Relaxed surfaces of BaO6TiYAl (Pc)

Miller indices refer to the conventional cell with roughly a = 15.7 Å, b = 5.4 Å, c = 5.5 Å, beta = 90.1°. A slab's termination, or an adsorbate's site, needn't be the most stable one. Unless it was free, the lattice is the bulk crystal's, which may come from another functional.

A (100) slab (4 Al, 4 Ba, 24 O, 4 Ti and 4 Y atoms), relaxed in r2SCAN with the first 20 atoms held:
40
Lattice="5.3919 0 0 0 5.4526 0 0 0 31.7781" pbc="T T F"
Ba 1.326 2.703 12.23
Ba 4.066 5.429 12.23
O 3.925 2.711 12.628
O 1.467 5.438 12.628
O 5.1 1.019 14.442
O 0.292 3.745 14.442
Ti 1.297 0.036 14.477
Ti 4.095 2.762 14.477
O 2.466 1.516 14.917
O 2.926 4.242 14.917
Y 4.001 0.265 16.465
O 4.516 2.524 16.49
Y 1.391 2.992 16.465
O 0.875 5.25 16.49
O 2.442 1.561 17.934
O 2.95 4.288 17.934
Al 4.064 2.681 18.269
Al 1.328 5.407 18.269
O 5.131 1.038 18.612
O 0.261 3.765 18.612
Ba 1.362 2.698 7.814
O 4.065 2.697 8.059
O 1.327 5.424 8.054
Ti 4.045 2.696 9.784
Ti 1.348 5.423 9.776
O 0.024 1.36 10.234
O 2.671 1.354 10.189
O 0.018 4.036 10.235
O 2.656 4.021 10.186
Y 4.188 5.063 20.04
O 1.891 0.102 20.053
Y 1.161 2.343 20.108
O 3.494 2.806 20.062
O 5.058 1.281 21.632
O 0.302 4.072 21.651
Al 3.694 2.427 21.779
Al 1.703 5.153 21.757
O 3.025 4.035 22.279
O 2.465 1.229 22.368
Ba 4.446 5.377 23.786

A (011) slab (12 Al, 12 Ba, 72 O, 12 Ti and 12 Y atoms), relaxed in r2SCAN with the first 46 atoms held:
120
Lattice="7.6684 0 0 -0.0334 15.9781 0 0 0 27.2774" pbc="T T F"
O 1.049 2.158 11.734
O 7.028 4.206 11.71
O 1.041 6.328 11.778
O 3.341 7.751 11.939
O 3.078 0.344 12.085
Al 6.821 5.984 12.145
O 1.025 9.403 12.061
Al 2.971 9.538 12.075
O 6.829 11.803 12.103
O 4.868 13.844 12.138
Ti 2.995 2.192 12.245
Ti 6.901 2.192 12.173
Al 2.959 5.984 12.174
Al 6.716 9.538 12.166
O 4.867 9.755 12.215
O 2.905 11.803 12.194
Ti 2.95 13.622 12.159
Ti 6.79 13.622 12.152
O 1.034 13.928 12.165
O 6.746 0.343 12.254
O 2.529 4.205 12.381
O 4.869 2.632 12.456
O 4.885 5.649 12.511
O 6.587 7.75 12.533
Y 0.898 7.835 13.885
Y 4.715 7.835 13.903
O 7.132 2.628 14.045
O 2.577 2.153 14.066
O 7.181 5.646 14.067
O 2.613 6.324 14.066
O 2.889 9.398 14.053
O 6.876 9.752 14.06
Ba 1.054 11.59 14.076
Ba 4.9 11.59 14.065
O 6.791 13.84 14.071
O 2.984 13.924 14.071
Ba 1.076 15.92 14.064
Ba 4.879 15.92 14.096
Y 1.269 4.177 14.322
Y 5.163 4.177 14.261
O 3.237 4.199 15.543
O 4.926 2.15 15.568
O 4.918 6.32 15.612
O 7.218 7.743 15.773
O 4.902 9.395 15.895
Al 6.848 9.53 15.909
O 4.799 2.587 7.993
O 1.029 13.768 7.983
O 4.884 13.765 8.015
O 6.847 0.581 8.17
O 4.696 5.871 8.24
O 6.782 11.631 8.241
O 2.938 11.674 8.207
Ti 6.789 13.405 8.234
O 6.819 7.768 8.28
Ti 2.932 13.442 8.261
Ti 6.66 2.323 8.409
Al 6.753 9.597 8.413
O 1.013 9.656 8.437
O 4.858 9.652 8.398
O 3.001 0.36 8.466
Ti 3.03 2.108 8.459
O 1.215 2.596 8.502
Al 6.449 6.032 8.533
Al 2.928 9.711 8.526
O 1.298 5.859 8.725
Al 3.037 6.169 8.684
O 6.804 4.303 8.772
O 2.942 7.908 8.785
Y 0.861 7.806 9.937
Ba 0.955 15.965 10.025
Y 4.832 8.041 10.124
O 2.93 13.734 10.082
O 6.808 13.783 10.056
Ba 4.937 15.861 10.051
O 6.363 2.155 10.227
O 3.279 2.631 10.228
Ba 1.015 11.574 10.198
Ba 4.879 11.646 10.183
Y 1.163 4.202 10.296
O 6.378 6.358 10.343
O 6.712 9.485 10.302
O 3.014 9.882 10.32
Y 5.086 4.191 10.411
O 3.272 5.573 10.361
Al 3.053 6.003 15.886
Al 6.857 5.963 15.941
O 6.955 0.28 16.038
Ti 3.138 2.125 16.01
Al 2.938 9.584 16.004
O 1.068 13.804 16.038
O 2.957 0.227 16.145
Ti 6.875 2.169 16.139
O 1.073 9.753 16.117
O 3.054 11.717 16.071
Ti 2.999 13.61 16.129
Ti 6.81 13.619 16.135
O 4.894 13.931 16.07
O 6.483 4.199 16.232
O 2.772 7.772 16.234
O 6.751 11.764 16.157
O 1.092 2.586 16.304
O 1.134 5.692 16.343
Y 4.771 7.722 17.505
Y 0.876 7.802 17.509
O 6.568 6.403 17.816
O 6.777 9.37 17.836
O 6.47 2.1 17.937
O 3.263 2.378 17.878
Y 1.921 4.176 17.907
O 3.456 5.842 17.899
Ba 1.064 15.929 17.902
Ba 4.905 15.944 17.91
O 3.097 9.616 17.976
Ba 4.918 11.431 18.01
Ba 1.097 11.555 17.981
O 2.947 13.799 17.968
O 6.846 13.931 17.963
Y 6.095 4.285 18.379
O 0.302 4.275 19.229
